Relaxed structures: F-43m ScPtSb(110) on I-42d CuInS2(110)

3 cells of ScPtSb(110) on 2 of CuInS2(110), with [1-1-2] along [1-10]; the film is strained by +1.1% and +0.1% in the plane and −0.4% along its normal. The learned potential PET-MAD placed the film on the substrate, for up to three pairs of terminations. DFT then relaxed up to 6 Å on each side of the interface, with the rest of the substrate held and the rest of the film rigid, and the same atoms of each slab alone.

The interface (24 Cu, 24 In, 30 Pt, 48 S, 30 Sb and 30 Sc atoms), relaxed in r2SCAN+rVV10:
186
Lattice="4.4591 6.3681 0 -9.0945 6.3681 0 0 0 57.6" pbc="T T F"
S 1.046 3.769 6.74
S -1.272 10.137 6.74
S -1.075 0.843 6.864
S -3.393 7.211 6.864
Cu -0.854 2.984 7.54
In -5.427 5.997 7.472
In 1.35 5.997 7.472
Cu -3.172 9.352 7.54
Cu -4.719 3.312 8.722
Cu 2.058 3.312 8.722
S -2.435 3.916 8.809
S -4.753 10.284 8.809
In -9.027 6.399 8.889
In -2.251 6.399 8.889
S -6.765 7.344 9.029
S 0.012 7.344 9.029
S -5.639 4.064 10.714
S 1.138 4.064 10.714
In -1.183 3.179 10.824
Cu -5.688 6.367 10.824
Cu 1.089 6.367 10.824
In -3.501 9.547 10.824
S -3.504 7.072 10.949
S 3.273 7.072 10.949
S -6.908 7.072 12.66
S -0.131 7.072 12.66
Cu 0 0 12.773
In -4.547 3.184 12.773
In 2.229 3.184 12.773
Cu -2.318 6.368 12.773
S -2.231 4.072 12.886
S -4.549 10.441 12.886
S -1.072 0.888 14.604
S -3.39 7.256 14.604
Cu -1.159 3.184 14.717
In -5.706 6.368 14.717
In 1.071 6.368 14.717
Cu -3.477 9.552 14.717
S 1.028 3.888 14.83
S -1.29 10.256 14.83
S -2.36 3.888 16.547
S -4.678 10.256 16.547
In 0 0 16.66
Cu -4.547 3.184 16.66
Cu 2.23 3.184 16.66
In -2.318 6.368 16.66
S -6.778 7.256 16.773
S -0.001 7.257 16.773
S -5.619 4.072 18.491
S 1.157 4.073 18.491
In -1.159 3.184 18.604
Cu -5.706 6.368 18.604
Cu 1.071 6.368 18.604
In -3.477 9.552 18.604
S -3.519 7.072 18.717
S 3.257 7.072 18.717
S -6.908 7.072 20.434
S -0.131 7.072 20.434
Cu 0 0 20.547
In -4.547 3.184 20.547
In 2.23 3.184 20.547
Cu -2.318 6.368 20.547
S -2.231 4.072 20.66
S -4.549 10.441 20.66
S -1.072 0.888 22.378
S -3.39 7.256 22.378
Cu -1.159 3.184 22.491
In -5.706 6.368 22.491
In 1.071 6.368 22.491
Cu -3.477 9.552 22.491
S 1.028 3.888 22.604
S -1.29 10.256 22.604
Cu -4.356 3.077 24.246
S -4.782 10.338 24.181
S -2.23 3.818 24.423
In -2.287 6.284 24.412
In -0.093 0.071 24.535
Cu 2.154 3.291 24.511
S -6.867 7.366 24.462
S 0.009 7.212 24.593
S -5.56 4.077 25.938
In -3.358 9.447 25.966
Cu -5.71 6.378 26.161
S 1.177 4.278 26.311
S -3.51 7.006 26.465
In -1.059 3.229 26.59
S 3.124 7.135 26.629
Cu 0.847 6.62 26.739
S -7.004 7.085 27.957
S -4.224 10.354 28.029
In -6.648 9.621 28.222
In -5.737 4.595 28.346
Cu -4.624 12.607 28.291
Cu -2.434 6.828 28.547
S -0.263 7.54 28.528
S -1.611 4.446 28.762
Sc -7.177 6.801 30.487
Sc -1.326 8.684 30.516
Sc 0.279 4.666 30.56
Sb 3.306 5.804 30.551
Sb -4.181 7.662 30.554
Sb -2.866 3.479 30.769
Pt -5.031 5.03 30.786
Pt 1.017 7.241 30.759
Pt -6.624 9.492 30.818
Pt -1.209 4.063 32.818
Pt -8.741 6.173 32.846
Sc -4.999 9.885 32.837
Sc -1.915 1.367 32.877
Sb 1.024 2.457 32.876
Sc -3.493 5.665 32.884
Sb -0.505 6.714 32.876
Pt -2.765 8.281 32.873
Sb -2.069 10.935 32.877
Sb -2.722 3.524 35.077
Sc 0.292 4.582 35.08
Pt -4.997 5.111 35.108
Sb 3.286 5.637 35.075
Sc -7.25 6.699 35.079
Pt 1.015 7.227 35.1
Sb -4.275 7.77 35.094
Sc -1.256 8.828 35.084
Pt -6.532 9.36 35.097
Sc -1.938 1.393 37.313
Sb 1.048 2.46 37.311
Pt -1.216 4.048 37.313
Sb -6.502 4.583 37.311
Sc -3.483 5.638 37.313
Pt -8.765 6.17 37.313
Sb -0.497 6.706 37.311
Pt -2.761 8.293 37.313
Sc -5.028 9.883 37.313
Sb -2.727 3.522 39.545
Sc 0.292 4.577 39.546
Pt -4.991 5.109 39.547
Sb 3.277 5.644 39.545
Sc -7.257 6.699 39.546
Pt 1.014 7.232 39.547
Sb -4.272 7.767 39.545
Sc -1.253 8.822 39.546
Pt -6.536 9.354 39.547
Sc -1.938 1.393 41.779
Sb 1.048 2.46 41.778
Pt -1.216 4.048 41.78
Sb -6.502 4.583 41.778
Sc -3.483 5.638 41.779
Pt -8.765 6.17 41.78
Sb -0.497 6.706 41.778
Pt -2.761 8.293 41.78
Sc -5.028 9.883 41.779
Sb -2.727 3.522 44.011
Sc 0.292 4.577 44.012
Pt -4.991 5.109 44.013
Sb 3.277 5.644 44.011
Sc -7.257 6.699 44.012
Pt 1.014 7.232 44.013
Sb -4.272 7.767 44.011
Sc -1.253 8.822 44.012
Pt -6.536 9.354 44.013
Sc -1.938 1.393 46.246
Sb 1.048 2.46 46.244
Pt -1.216 4.048 46.246
Sb -6.502 4.583 46.244
Sc -3.483 5.638 46.246
Pt -8.765 6.17 46.246
Sb -0.497 6.706 46.244
Pt -2.761 8.293 46.246
Sc -5.028 9.883 46.246
Sb -2.74 3.516 48.464
Sc 0.311 4.581 48.493
Pt -4.973 5.114 48.47
Sb 3.264 5.639 48.464
Sc -7.238 6.704 48.493
Pt 1.031 7.236 48.47
Sb -4.285 7.762 48.464
Sc -1.234 8.826 48.493
Pt -6.518 9.359 48.47
Pt -1.139 4.077 50.522
Pt -8.688 6.199 50.522
Pt -2.684 8.322 50.522
Sc -1.86 1.418 50.603
Sc -3.405 5.663 50.603
Sc -4.95 9.909 50.603
Sb 1.137 2.5 50.885
Sb -6.413 4.623 50.885
Sb -0.408 6.745 50.885

The strained slab of F-43m ScPtSb(110) alone (30 Pt, 30 Sb and 30 Sc atoms), relaxed in r2SCAN+rVV10:
90
Lattice="4.4591 6.3681 0 -9.0945 6.3681 0 0 0 33.6" pbc="T T F"
Sb -2.642 3.578 6.597
Sb 3.362 5.701 6.597
Sb -4.187 7.823 6.597
Sc 0.349 4.622 6.867
Sc -7.2 6.745 6.867
Sc -1.196 8.868 6.867
Pt -4.974 5.145 6.97
Pt 1.03 7.268 6.97
Pt -6.519 9.39 6.97
Sc -1.947 1.403 8.972
Sb 1 2.458 9.006
Pt -1.195 4.066 9.019
Sc -3.492 5.648 8.971
Pt -8.745 6.189 9.019
Sb -0.545 6.703 9.006
Pt -2.741 8.312 9.019
Sc -5.037 9.894 8.972
Sb -2.09 10.948 9.006
Sb -2.751 3.526 11.213
Sc 0.274 4.586 11.229
Pt -5.021 5.113 11.223
Sb 3.253 5.649 11.213
Sc -7.275 6.708 11.229
Pt 0.983 7.236 11.223
Sb -4.296 7.771 11.213
Sc -1.271 8.831 11.229
Pt -6.567 9.358 11.223
Sc -1.97 1.394 13.445
Sb 1.016 2.461 13.444
Pt -1.248 4.049 13.446
Sb -6.534 4.584 13.444
Sc -3.515 5.639 13.445
Pt -8.797 6.171 13.446
Sb -0.53 6.707 13.444
Pt -2.793 8.294 13.446
Sc -5.06 9.884 13.445
Sb -2.759 3.523 15.677
Sc 0.26 4.578 15.679
Pt -5.023 5.11 15.679
Sb 3.245 5.645 15.677
Sc -7.29 6.7 15.679
Pt 0.981 7.233 15.679
Sb -4.304 7.768 15.677
Sc -1.285 8.823 15.679
Pt -6.568 9.355 15.679
Sc -1.97 1.394 17.912
Sb 1.016 2.461 17.91
Pt -1.248 4.049 17.913
Sb -6.534 4.584 17.91
Sc -3.515 5.639 17.912
Pt -8.797 6.171 17.913
Sb -0.53 6.707 17.91
Pt -2.793 8.294 17.913
Sc -5.06 9.884 17.912
Sb -2.759 3.523 20.144
Sc 0.26 4.578 20.145
Pt -5.023 5.11 20.146
Sb 3.245 5.645 20.144
Sc -7.29 6.7 20.145
Pt 0.981 7.233 20.146
Sb -4.304 7.768 20.144
Sc -1.285 8.823 20.145
Pt -6.568 9.355 20.146
Sc -1.97 1.394 22.378
Sb 1.016 2.461 22.377
Pt -1.248 4.049 22.379
Sb -6.534 4.584 22.377
Sc -3.515 5.639 22.378
Pt -8.797 6.171 22.379
Sb -0.53 6.707 22.377
Pt -2.793 8.294 22.379
Sc -5.06 9.884 22.378
Sb -2.773 3.517 24.597
Sc 0.279 4.582 24.625
Pt -5.005 5.114 24.603
Sb 3.232 5.64 24.597
Sc -7.27 6.705 24.625
Pt 0.999 7.237 24.603
Sb -4.318 7.763 24.597
Sc -1.266 8.827 24.625
Pt -6.55 9.36 24.603
Sc -1.892 1.419 26.735
Pt -1.172 4.078 26.655
Sc -3.437 5.665 26.735
Pt -8.721 6.2 26.655
Pt -2.717 8.323 26.655
Sc -4.982 9.91 26.735
Sb 1.105 2.501 27.018
Sb -6.445 4.624 27.018
Sb -0.441 6.747 27.018
